Relaxed point defects in Sc7Au6AgO14 (P63/m)

Each is one defect in a periodic cell, named by the atoms that it adds and removes. Nearby atoms may have rearranged, and its site needn't be the most stable one. Unless it was free, the lattice is the bulk crystal's, which may come from another functional.

Sc in place of one Ag atom (AgAu12O28Sc15, charge +1, atomic moments summing to 0.7 μB), loosely relaxed in r2SCAN:
56
Lattice="-4.2718 -7.399 0 -8.5436 0 0 0 0 -12.2221" pbc="T T T"
Sc -7.331 -6.332 -12.197
Sc -10.359 -5.283 -12.209
Sc -7.939 -3.186 -12.2
Sc -0.001 -0.001 -12.208
O -9.161 -6.737 -11.201
O -3.674 -5.615 -11.206
O -6.68 -4.566 -11.2
O -9.788 -3.507 -11.202
O -4.277 -2.466 -11.186
O -7.306 -1.4 -11.213
O -1.828 -0.369 -11.204
Au -9.139 -6.806 -9.169
Au -3.686 -5.544 -9.168
Au -6.655 -4.517 -9.169
Au -9.842 -3.492 -9.167
Sc -4.278 -2.47 -9.168
Au -7.246 -1.42 -9.169
Au -1.841 -0.422 -9.168
O -4.275 -2.467 -7.151
O -9.163 -6.737 -7.138
O -3.673 -5.615 -7.129
O -6.68 -4.565 -7.138
O -9.79 -3.506 -7.132
O -7.308 -1.401 -7.125
O -1.828 -0.373 -7.132
Sc -7.331 -6.332 -6.145
Sc -10.359 -5.283 -6.126
Sc -7.939 -3.186 -6.136
Sc -2.437 -2.11 -6.064
Sc -0.001 -0.002 -6.129
Sc -4.879 -4.233 -6.05
Sc -5.502 -1.062 -6.048
O -8.538 -4.94 -5.18
O -10.993 -7.036 -5.103
O -5.502 -6.003 -5.103
O -3.037 -3.883 -5.092
O -6.12 -2.829 -5.094
O -9.143 -1.766 -5.101
O -3.657 -0.688 -5.097
Au -10.981 -7.03 -3.057
Au -5.507 -6.002 -3.059
Ag -8.536 -4.939 -3.059
Au -3.026 -3.88 -3.056
Au -6.125 -2.828 -3.057
Au -9.141 -1.772 -3.057
Au -3.649 -0.676 -3.058
O -10.994 -7.034 -1.013
O -5.5 -6.003 -1.014
O -3.037 -3.881 -1.019
O -6.121 -2.829 -1.021
O -9.145 -1.765 -1.012
O -3.656 -0.69 -1.019
O -8.54 -4.937 -0.936
Sc -4.88 -4.233 -0.065
Sc -5.501 -1.06 -0.066
Sc -2.436 -2.109 -0.047

Sc in place of one Au atom (Ag2Au11O28Sc15, charge +2), loosely relaxed in r2SCAN:
56
Lattice="-4.2718 -7.399 0 -8.5436 0 0 0 0 -12.2221" pbc="T T T"
Sc -7.333 -6.336 -12.218
Sc -10.372 -5.301 -12.218
O -9.165 -6.713 -11.178
O -3.675 -5.637 -11.191
O -6.718 -4.562 -11.183
O -4.272 -2.466 -11.247
O -7.331 -1.428 -11.194
O -1.835 -0.382 -11.181
O -9.761 -3.503 -11.082
Au -9.16 -6.669 -9.167
Au -3.671 -5.597 -9.168
Au -6.743 -4.577 -9.168
Sc -9.315 -3.292 -9.166
Ag -4.322 -2.432 -9.168
Au -7.296 -1.402 -9.167
Au -1.847 -0.461 -9.167
O -9.76 -3.505 -7.253
O -9.165 -6.713 -7.156
O -6.717 -4.561 -7.153
O -1.834 -0.383 -7.154
O -3.674 -5.637 -7.144
O -4.271 -2.467 -7.088
O -7.33 -1.427 -7.141
Sc -7.332 -6.336 -6.118
Sc -10.372 -5.302 -6.117
Sc -4.872 -4.224 -6.102
Sc -2.468 -2.118 -6.081
Sc -5.484 -1.074 -6.093
Sc -0.003 0 -6.094
Sc -7.928 -3.184 -6.007
O -8.561 -4.946 -5.176
O -10.988 -7.047 -5.11
O -5.508 -5.996 -5.11
O -3.028 -3.896 -5.106
O -6.107 -2.83 -5.091
O -9.167 -1.767 -5.102
O -3.658 -0.687 -5.099
Au -10.984 -7.04 -3.056
Au -5.512 -5.996 -3.056
Ag -8.561 -4.99 -3.057
Au -3.022 -3.895 -3.057
Au -6.115 -2.833 -3.056
Au -9.167 -1.774 -3.056
Au -3.656 -0.679 -3.057
O -10.989 -7.046 -1.003
O -5.509 -5.996 -1.003
O -3.029 -3.896 -1.007
O -6.108 -2.829 -1.022
O -9.167 -1.767 -1.01
O -3.66 -0.687 -1.015
O -8.563 -4.946 -0.938
Sc -7.929 -3.184 -0.106
Sc -4.872 -4.223 -0.011
Sc -2.469 -2.118 -0.032
Sc -5.485 -1.074 -0.019
Sc -0.003 0 -0.019

Sc in place of one Au atom (Ag2Au11O28Sc15, charge +1, atomic moments summing to 0.7 μB), relaxed in r2SCAN:
56
Lattice="-4.2718 -7.399 0 -8.5436 0 0 0 0 -12.2221" pbc="T T T"
Sc -7.323 -6.328 -12.206
Sc -0.001 0.001 -12.214
O -4.269 -2.458 -11.286
O -9.164 -6.706 -11.188
O -3.657 -5.618 -11.199
O -6.696 -4.57 -11.199
O -9.772 -3.509 -11.166
O -7.325 -1.419 -11.196
O -1.828 -0.38 -11.199
Au -9.166 -6.652 -9.167
Au -3.624 -5.549 -9.168
Au -6.745 -4.56 -9.166
Sc -9.689 -3.47 -9.167
Ag -4.203 -2.474 -9.168
Au -7.329 -1.453 -9.167
Au -1.827 -0.469 -9.169
O -9.77 -3.511 -7.169
O -9.164 -6.707 -7.147
O -3.658 -5.618 -7.137
O -6.697 -4.57 -7.133
O -4.27 -2.46 -7.051
O -7.325 -1.422 -7.138
O -1.829 -0.38 -7.138
Sc -7.323 -6.33 -6.127
Sc -10.364 -5.291 -6.086
Sc -4.873 -4.217 -6.1
Sc -7.934 -3.186 -6.065
Sc -2.463 -2.116 -6.058
Sc -5.487 -1.073 -6.098
Sc -0.001 0 -6.123
O -8.542 -4.945 -5.164
O -10.99 -7.048 -5.106
O -5.492 -6.002 -5.107
O -3.034 -3.896 -5.087
O -6.12 -2.825 -5.089
O -9.147 -1.758 -5.098
O -3.659 -0.674 -5.093
Au -10.983 -7.044 -3.057
Au -5.498 -6.002 -3.057
Ag -8.538 -4.968 -3.056
Au -3.024 -3.895 -3.056
Au -6.128 -2.832 -3.055
Au -9.145 -1.768 -3.057
Au -3.655 -0.668 -3.056
O -10.991 -7.046 -1.009
O -5.494 -5.999 -1.007
O -3.036 -3.896 -1.026
O -6.122 -2.824 -1.021
O -9.145 -1.758 -1.016
O -3.66 -0.672 -1.02
O -8.542 -4.943 -0.947
Sc -2.462 -2.115 -0.056
Sc -10.364 -5.29 -0.028
Sc -4.874 -4.215 -0.011
Sc -7.935 -3.184 -0.047
Sc -5.488 -1.071 -0.015

Au in place of one O atom (Ag2Au13O27Sc14, charge +1), loosely relaxed in r2SCAN:
56
Lattice="-4.2718 -7.399 0 -8.5436 0 0 0 0 -12.2221" pbc="T T T"
Sc -7.305 -6.277 -12.22
Sc -10.296 -5.193 -12.158
Sc -0.03 -0.045 -12.075
O -6.674 -4.482 -11.338
O -4.33 -2.393 -11.343
O -9.104 -6.622 -11.183
O -9.723 -3.393 -11.228
O -7.295 -1.504 -11.181
O -1.901 -0.341 -11.182
Au -3.86 -4.248 -10.175
Au -11.999 -6.531 -9.427
Au -6.669 -4.584 -9.268
Au -9.739 -3.487 -9.179
Au -9.13 -6.542 -9.143
Ag -4.347 -1.814 -9.089
Au -7.279 -1.691 -9.141
Au -1.838 -0.341 -9.137
O -6.665 -4.633 -7.222
O -9.781 -3.56 -7.154
O -9.156 -6.759 -7.128
O -7.283 -1.46 -7.126
O -1.783 -0.392 -7.11
O -3.624 -5.729 -7.039
O -4.237 -2.494 -7.048
Sc -4.819 -4.298 -6.187
Sc -7.926 -3.245 -6.164
Sc -7.303 -6.363 -6.141
Sc -10.376 -5.347 -6.101
Sc -2.423 -2.155 -6.085
Sc -5.456 -1.131 -6.034
Sc -8.505 -0.015 -6.049
O -8.509 -4.973 -5.189
O -5.506 -6.017 -5.065
O -3.013 -3.914 -5.074
O -6.106 -2.919 -5.146
O -9.113 -1.839 -5.088
O -3.62 -0.706 -5.084
O -10.937 -7.115 -5.001
Ag -8.553 -4.955 -3.094
Au -3.007 -3.894 -3.051
Au -6.153 -2.787 -3.146
Au -9.145 -1.754 -3.056
Au -3.652 -0.646 -3.06
Au -5.466 -6.012 -3.022
Au -11.006 -7.005 -2.945
O -6.198 -2.626 -1.132
O -8.582 -4.914 -0.977
O -3.019 -3.881 -1.001
O -9.169 -1.658 -1.003
O -3.683 -0.61 -1.026
O -5.408 -6.006 -0.949
O -11.084 -6.908 -0.85
Sc -4.996 -4.066 -0.409
Sc -7.963 -3.133 -0.075
Sc -2.482 -2.053 -0.055
Sc -5.513 -0.951 0

Au in place of one O atom (Ag2Au13O27Sc14, charge +3), loosely relaxed in r2SCAN:
56
Lattice="-4.2718 -7.399 0 -8.5436 0 0 0 0 -12.2221" pbc="T T T"
Sc -5.503 -1.099 -12.182
O -9.157 -6.74 -11.274
O -3.639 -5.695 -11.271
O -6.664 -4.543 -11.259
O -4.223 -2.459 -11.272
O -1.904 -0.259 -11.32
O -7.341 -1.44 -11.229
Au -9.571 -4.351 -9.834
Au -6.203 -7.259 -9.338
Au -9.17 -6.901 -9.251
Au -3.608 -5.645 -9.233
Au -6.684 -4.518 -9.234
Ag -4.295 -2.52 -9.151
Au -7.237 -1.449 -9.191
Au -1.444 -2.169 -8.599
O -1.799 -0.278 -7.3
O -9.149 -6.775 -7.232
O -3.636 -5.653 -7.202
O -6.707 -4.558 -7.216
O -7.297 -1.446 -7.166
O -9.788 -3.531 -7.057
O -4.192 -2.504 -7.048
Sc -7.326 -6.341 -6.178
Sc -10.347 -5.344 -6.167
Sc -4.872 -4.263 -6.166
Sc -7.927 -3.203 -6.075
Sc -5.47 -1.115 -6.149
Sc -8.512 -0.004 -6.141
Sc -2.487 -2.219 -5.829
O -10.966 -7.08 -5.158
O -5.499 -6.029 -5.17
O -8.528 -4.985 -5.208
O -6.09 -2.87 -5.128
O -9.13 -1.734 -5.091
O -3.653 -0.664 -5.133
O -3.057 -4.007 -5.048
Au -10.987 -7.1 -3.124
Au -5.496 -5.996 -3.123
Ag -8.538 -4.931 -3.094
Au -6.094 -2.854 -3.102
Au -3.685 -0.649 -3.116
Au -2.993 -3.942 -3.019
Au -9.16 -1.786 -3.039
O -11.017 -7.155 -1.077
O -5.473 -5.964 -1.075
O -6.045 -2.835 -1.059
O -3.736 -0.632 -1.09
O -2.956 -3.866 -0.965
O -9.192 -1.829 -0.963
O -8.613 -4.845 -0.947
Sc -10.417 -5.447 -0.204
Sc -7.806 -3.147 -0.158
Sc -2.568 -1.985 -0.194
Sc -7.331 -6.257 -0.141
Sc -0.033 -0.02 -0.055
Sc -4.816 -4.235 -0.008

Au in place of one O atom (Ag2Au13O27Sc14, charge -1), loosely relaxed in r2SCAN:
56
Lattice="-4.2718 -7.399 0 -8.5436 0 0 0 0 -12.2221" pbc="T T T"
Sc -7.436 -6.335 -12.165
Sc -8.132 -3.178 -12.215
Sc -10.486 -5.305 -11.874
O -4.469 -2.519 -11.424
O -6.889 -4.481 -11.261
O -7.507 -1.358 -11.278
O -1.99 -0.483 -11.285
O -9.16 -6.848 -11.16
O -9.906 -3.378 -11.197
Au -4.496 -5.717 -10.577
Ag -4.053 -3.064 -9.27
Au -6.72 -4.468 -9.214
Au -9.605 -3.266 -9.158
Au -7.375 -1.271 -9.216
Au -1.81 -0.395 -9.232
Au -8.87 -6.969 -9.14
Au -11.079 -5.551 -9.006
O -6.569 -4.526 -7.177
O -7.203 -1.346 -7.158
O -1.697 -0.317 -7.176
O -8.991 -6.738 -7.111
O -9.629 -3.448 -7.109
O -4.146 -2.462 -7.079
O -3.562 -5.608 -6.909
Sc -7.204 -6.296 -6.16
Sc -7.818 -3.147 -6.156
Sc -12.679 -7.352 -6.105
Sc -10.252 -5.268 -6.09
Sc -4.727 -4.195 -6.091
Sc -2.337 -2.07 -6.147
Sc -5.354 -1.068 -6.139
O -8.408 -4.9 -5.152
O -10.822 -7.062 -5.054
O -5.436 -5.973 -5.121
O -6.015 -2.8 -5.12
O -9.031 -1.732 -5.135
O -3.524 -0.659 -5.112
O -2.882 -3.813 -5.045
Au -5.595 -5.982 -3.125
Au -6.19 -2.764 -3.118
Au -9.181 -1.793 -3.135
Au -3.667 -0.658 -3.091
Au -10.947 -6.995 -3.007
Ag -8.601 -4.967 -3.003
Au -2.99 -3.918 -3.015
O -5.708 -6.021 -1.121
O -6.392 -2.714 -1.114
O -9.358 -1.85 -1.131
O -3.808 -0.658 -1.074
O -11.098 -6.942 -0.951
O -3.117 -4.033 -0.974
O -8.75 -4.98 -0.855
Sc -5.09 -4.155 -0.388
Sc -0.169 -0.087 -0.298
Sc -2.654 -2.144 -0.093
Sc -5.639 -1.058 0

Au in place of one O atom (Ag2Au13O27Sc14, charge -3), loosely relaxed in r2SCAN:
56
Lattice="-4.2718 -7.399 0 -8.5436 0 0 0 0 -12.2221" pbc="T T T"
Sc -7.8 -3.015 -12.18
Sc -2.455 -1.927 -12.171
Sc -10.34 -5.301 -12.128
O -3.705 -5.502 -11.531
O -4.273 -2.399 -11.463
O -9.045 -6.68 -11.442
O -6.533 -4.438 -11.264
O -7.219 -1.2 -11.32
O -1.834 -0.188 -11.234
Au -9.357 -3.262 -9.874
Au -10.221 -5.761 -9.262
Au -7.389 -1.25 -9.273
Au -6.65 -4.432 -9.211
Au -4.705 -0.823 -9.166
Au -2.024 -0.399 -9.18
Au -4.292 -6.032 -9.129
Ag -3.469 -3.353 -9.124
O -6.732 -4.444 -7.159
O -7.428 -1.312 -7.207
O -1.927 -0.296 -7.134
O -9.218 -6.481 -6.983
O -9.828 -3.403 -7.014
O -4.255 -2.491 -6.969
O -3.664 -5.422 -6.786
Sc -5.499 -0.953 -6.333
Sc -4.303 -7.237 -6.206
Sc -7.42 -6.212 -6.17
Sc -8.023 -3.057 -6.165
Sc -2.476 -2.037 -6.069
Sc -10.38 -5.157 -5.984
Sc -4.908 -4.103 -5.948
O -11.019 -7.064 -5.12
O -5.618 -5.947 -5.113
O -8.486 -4.772 -5.063
O -6.204 -2.638 -5.137
O -9.16 -1.595 -5.059
O -3.732 -0.579 -5.128
O -3.062 -3.71 -4.906
Au -10.991 -6.975 -3.117
Au -5.569 -5.922 -3.117
Au -6.169 -2.677 -3.137
Au -3.649 -0.576 -3.12
Ag -8.513 -4.745 -2.978
Au -9.14 -1.653 -3.019
Au -2.904 -3.728 -2.927
O -10.957 -6.943 -1.096
O -5.538 -5.911 -1.119
O -6.132 -2.713 -1.124
O -3.518 -0.581 -1.103
O -9.136 -1.708 -0.953
O -8.547 -4.684 -0.862
O -2.764 -3.723 -0.925
Sc -4.764 -4.105 -0.222
Sc -5.395 -0.952 -0.127
Sc -4.261 -7.253 -0.044
Sc -7.304 -6.159 -0.007

Au in place of one O atom (Ag2Au13O27Sc14, charge +2, atomic moments summing to 0.9 μB), loosely relaxed in r2SCAN:
56
Lattice="-4.2718 -7.399 0 -8.5436 0 0 0 0 -12.2221" pbc="T T T"
Sc -5.494 -1.127 -12.216
O -9.165 -6.775 -11.283
O -3.628 -5.712 -11.291
O -6.627 -4.585 -11.251
O -4.257 -2.499 -11.269
O -1.879 -0.265 -11.28
O -7.316 -1.447 -11.226
Au -9.502 -4.339 -10.111
Au -6.224 -7.279 -9.272
Au -9.19 -6.883 -9.233
Au -3.611 -5.631 -9.245
Au -6.661 -4.503 -9.214
Ag -4.304 -2.515 -9.15
Au -7.248 -1.431 -9.185
Au -1.439 -2.301 -8.777
O -9.161 -6.742 -7.21
O -3.652 -5.616 -7.205
O -6.709 -4.53 -7.193
O -7.311 -1.419 -7.157
O -1.834 -0.301 -7.224
O -4.224 -2.462 -7.052
O -9.787 -3.503 -7.028
Sc -4.261 -7.378 -6.16
Sc -7.33 -6.321 -6.17
Sc -10.357 -5.292 -6.168
Sc -4.876 -4.219 -6.15
Sc -7.948 -3.178 -6.078
Sc -5.483 -1.077 -6.128
Sc -2.466 -2.146 -5.929
O -10.987 -7.042 -5.158
O -5.498 -5.992 -5.159
O -8.533 -4.965 -5.198
O -3.062 -3.935 -5.061
O -6.105 -2.835 -5.114
O -9.131 -1.702 -5.071
O -3.667 -0.642 -5.108
Au -10.99 -7.093 -3.133
Au -5.493 -5.995 -3.119
Ag -8.515 -4.933 -3.096
Au -6.105 -2.85 -3.091
Au -3.661 -0.665 -3.088
Au -2.991 -3.907 -3.033
Au -9.162 -1.788 -3.02
O -11.022 -7.192 -1.096
O -5.472 -6.008 -1.076
O -6.077 -2.871 -1.051
O -3.675 -0.703 -1.055
O -8.579 -4.891 -0.966
O -2.955 -3.866 -0.981
O -9.192 -1.863 -0.94
Sc -10.416 -5.462 -0.262
Sc -7.323 -6.3 -0.106
Sc -7.831 -3.19 -0.087
Sc -2.53 -2.039 -0.059
Sc -4.818 -4.267 -0.036
Sc -8.568 -0.049 -0.035

Au in place of one O atom (Ag2Au13O27Sc14, charge -2, atomic moments summing to 0.8 μB), loosely relaxed in r2SCAN:
56
Lattice="-4.2718 -7.399 0 -8.5436 0 0 0 0 -12.2221" pbc="T T T"
Sc -7.81 -3.047 -12.18
Sc -2.476 -1.961 -12.176
Sc -10.366 -5.348 -12.127
O -9.064 -6.724 -11.478
O -3.754 -5.591 -11.371
O -4.292 -2.415 -11.434
O -7.219 -1.215 -11.313
O -6.576 -4.476 -11.239
O -1.824 -0.198 -11.237
Au -9.322 -3.09 -9.855
Au -9.974 -5.599 -9.294
Au -7.36 -1.215 -9.262
Au -6.697 -4.456 -9.194
Au -4.656 -0.647 -9.151
Au -1.884 -0.304 -9.166
Au -4.132 -5.764 -9.144
Ag -3.4 -3.082 -9.145
O -6.746 -4.461 -7.155
O -7.427 -1.291 -7.201
O -1.883 -0.275 -7.115
O -9.201 -6.497 -6.972
O -3.732 -5.51 -6.969
O -9.832 -3.395 -7.036
O -4.26 -2.479 -7.013
Sc -5.504 -0.953 -6.319
Sc -8.027 -3.071 -6.165
Sc -4.313 -7.284 -6.112
Sc -7.414 -6.223 -6.127
Sc -10.387 -5.158 -6.064
Sc -2.482 -2.05 -6.074
Sc -4.924 -4.109 -6.018
O -11.028 -7.019 -5.121
O -5.585 -5.918 -5.099
O -8.525 -4.779 -5.077
O -6.193 -2.66 -5.149
O -3.727 -0.604 -5.126
O -3.092 -3.782 -4.958
O -9.174 -1.634 -5.044
Au -11.007 -6.969 -3.114
Au -5.562 -5.913 -3.1
Au -6.169 -2.711 -3.137
Au -3.648 -0.605 -3.12
Ag -8.559 -4.752 -2.979
Au -9.165 -1.705 -3.007
Au -2.957 -3.79 -2.949
O -11.003 -6.947 -1.09
O -5.522 -5.917 -1.099
O -6.136 -2.769 -1.113
O -3.518 -0.624 -1.104
O -2.836 -3.797 -0.915
O -9.159 -1.76 -0.944
O -8.584 -4.707 -0.846
Sc -5.412 -0.987 -0.153
Sc -4.286 -7.311 -0.083
Sc -4.797 -4.143 -0.144
Sc -7.32 -6.193 -0.025

Au in place of one O atom (Ag2Au13O27Sc14, charge -4, atomic moments summing to 0.8 μB), loosely relaxed in r2SCAN:
56
Lattice="-4.2718 -7.399 0 -8.5436 0 0 0 0 -12.2221" pbc="T T T"
Sc -10.32 -5.255 -12.131
Sc -7.787 -2.978 -12.15
Sc -2.432 -1.82 -12.07
O -3.691 -5.477 -11.551
O -9.014 -6.62 -11.428
O -4.28 -2.348 -11.443
O -1.747 -0.031 -11.442
O -6.508 -4.388 -11.259
O -7.255 -1.149 -11.332
Au -9.356 -3.476 -9.849
Au -10.39 -5.921 -9.264
Au -7.473 -1.265 -9.26
Au -4.565 -6.227 -9.159
Au -6.673 -4.411 -9.208
Au -2.032 -1.133 -9.208
Au -4.713 -0.906 -9.166
Ag -3.57 -3.571 -9.143
O -6.723 -4.426 -7.156
O -7.417 -1.323 -7.167
O -9.196 -6.498 -6.982
O -9.796 -3.426 -7.009
O -4.266 -2.467 -6.963
O -1.891 -0.235 -7.009
O -3.655 -5.422 -6.815
Sc -5.498 -0.944 -6.302
Sc -4.315 -7.233 -6.199
Sc -7.391 -6.228 -6.168
Sc -8.012 -3.063 -6.13
Sc -2.452 -2.006 -6.134
Sc -10.368 -5.156 -6.005
Sc -4.875 -4.088 -5.954
O -11.011 -7.046 -5.116
O -5.595 -5.893 -5.117
O -6.188 -2.646 -5.112
O -3.733 -0.592 -5.108
O -8.481 -4.785 -5.05
O -9.147 -1.609 -5.04
O -3.037 -3.7 -4.907
Au -10.961 -6.942 -3.124
Au -5.563 -5.832 -3.145
Au -6.163 -2.65 -3.112
Au -3.652 -0.57 -3.108
Ag -8.519 -4.713 -2.975
Au -9.137 -1.652 -3.008
Au -2.891 -3.685 -2.912
O -5.519 -5.761 -1.173
O -10.895 -6.888 -1.114
O -6.13 -2.653 -1.099
O -3.547 -0.552 -1.095
O -9.127 -1.714 -0.95
O -8.543 -4.624 -0.873
O -2.743 -3.635 -0.896
Sc -4.263 -7.196 -0.171
Sc -4.73 -4.039 -0.215
Sc -5.393 -0.896 -0.08
Sc -7.274 -6.115 -0.044

Au in place of one Sc atom (Ag2Au13O28Sc13, charge -2), relaxed in r2SCAN:
56
Lattice="-4.2718 -7.399 0 -8.5436 0 0 0 0 -12.2221" pbc="T T T"
Au -4.265 -7.388 -12.177
Sc -7.308 -6.337 -12.214
Sc -10.37 -5.295 -12.213
Sc -7.934 -3.168 -12.211
O -4.263 -2.465 -11.313
O -9.188 -6.709 -11.175
O -6.671 -4.615 -11.176
O -9.75 -3.48 -11.175
O -3.561 -5.319 -11.081
O -7.084 -1.661 -11.077
O -2.116 -0.422 -11.093
Au -9.178 -6.718 -9.159
Au -6.673 -4.592 -9.161
Au -9.764 -3.499 -9.16
Ag -4.27 -2.463 -9.202
Au -3.636 -5.511 -9.109
Au -7.224 -1.489 -9.108
Au -1.941 -0.387 -9.115
O -9.158 -6.718 -7.117
O -3.667 -5.637 -7.084
O -6.69 -4.57 -7.118
O -9.782 -3.514 -7.119
O -4.271 -2.465 -7.06
O -7.32 -1.4 -7.084
O -1.824 -0.358 -7.087
Sc -7.327 -6.328 -6.128
Sc -10.359 -5.29 -6.118
Sc -4.871 -4.216 -6.097
Sc -7.942 -3.184 -6.127
Sc -2.455 -2.111 -6.103
Sc -5.486 -1.073 -6.096
Sc -8.542 -0.001 -6.107
O -8.542 -4.935 -5.164
O -10.986 -7.044 -5.132
O -5.494 -5.999 -5.137
O -3.031 -3.887 -5.104
O -6.123 -2.831 -5.106
O -9.147 -1.766 -5.135
O -3.655 -0.682 -5.105
Au -10.871 -7.01 -3.102
Au -5.585 -5.906 -3.112
Au -3.042 -3.896 -3.064
Au -6.136 -2.805 -3.063
Au -9.17 -1.877 -3.107
Au -3.631 -0.678 -3.064
Ag -8.538 -4.935 -3.022
O -10.7 -6.982 -1.124
O -5.714 -5.746 -1.144
O -3.051 -3.918 -1.05
O -9.233 -2.058 -1.132
O -6.131 -2.787 -1.048
O -3.616 -0.69 -1.049
O -8.541 -4.935 -0.911
Sc -4.87 -4.231 -0.016
Sc -2.433 -2.105 -0.014
Sc -5.494 -1.063 -0.009

Au in place of one Sc atom (Ag2Au13O28Sc13, charge -1, atomic moments summing to 1 μB), relaxed in r2SCAN:
56
Lattice="-4.2718 -7.399 0 -8.5436 0 0 0 0 -12.2221" pbc="T T T"
Sc -7.323 -6.335 -12.172
Sc -10.372 -5.271 -12.154
Sc -4.855 -4.214 -12.171
O -4.277 -2.408 -11.303
O -9.168 -6.734 -11.176
O -6.692 -4.583 -11.186
O -9.738 -3.462 -11.191
O -7.26 -1.479 -11.19
O -1.899 -0.413 -11.175
O -3.522 -5.22 -11.016
Au -6.674 -4.576 -9.161
Au -9.759 -3.497 -9.171
Ag -4.29 -2.427 -9.186
Au -7.297 -1.411 -9.172
Au -1.841 -0.377 -9.158
Au -9.165 -6.735 -9.15
Au -3.617 -5.467 -9.055
O -9.161 -6.714 -7.114
O -6.665 -4.576 -7.123
O -9.787 -3.53 -7.136
O -4.281 -2.473 -7.052
O -7.305 -1.389 -7.134
O -1.826 -0.344 -7.122
O -3.668 -5.63 -7.043
Sc -7.937 -3.182 -6.174
Sc -7.323 -6.326 -6.128
Sc -10.356 -5.287 -6.083
Sc -2.453 -2.111 -6.137
Sc -5.485 -1.073 -6.092
Sc -8.54 0.001 -6.109
Sc -4.871 -4.216 -6.046
O -8.527 -4.925 -5.168
O -9.14 -1.769 -5.178
O -10.982 -7.055 -5.097
O -5.503 -6.009 -5.086
O -3.021 -3.868 -5.084
O -6.143 -2.823 -5.097
O -3.647 -0.684 -5.106
Au -9.19 -1.929 -3.166
Au -10.969 -7.021 -3.061
Au -6.134 -2.822 -3.059
Au -3.644 -0.664 -3.07
Au -5.511 -5.987 -3.047
Ag -8.518 -4.971 -3.035
Au -3.051 -3.902 -3.049
O -9.285 -2.177 -1.205
O -10.908 -6.986 -1.045
O -5.548 -5.919 -1.029
O -3.069 -3.936 -1.029
O -6.115 -2.816 -1.034
O -3.639 -0.665 -1.043
O -8.531 -4.99 -0.918
Sc -7.953 -3.185 -0.05
Sc -2.435 -2.128 -0.066
Sc -5.485 -1.063 -0.049
Au -8.539 0 0.001
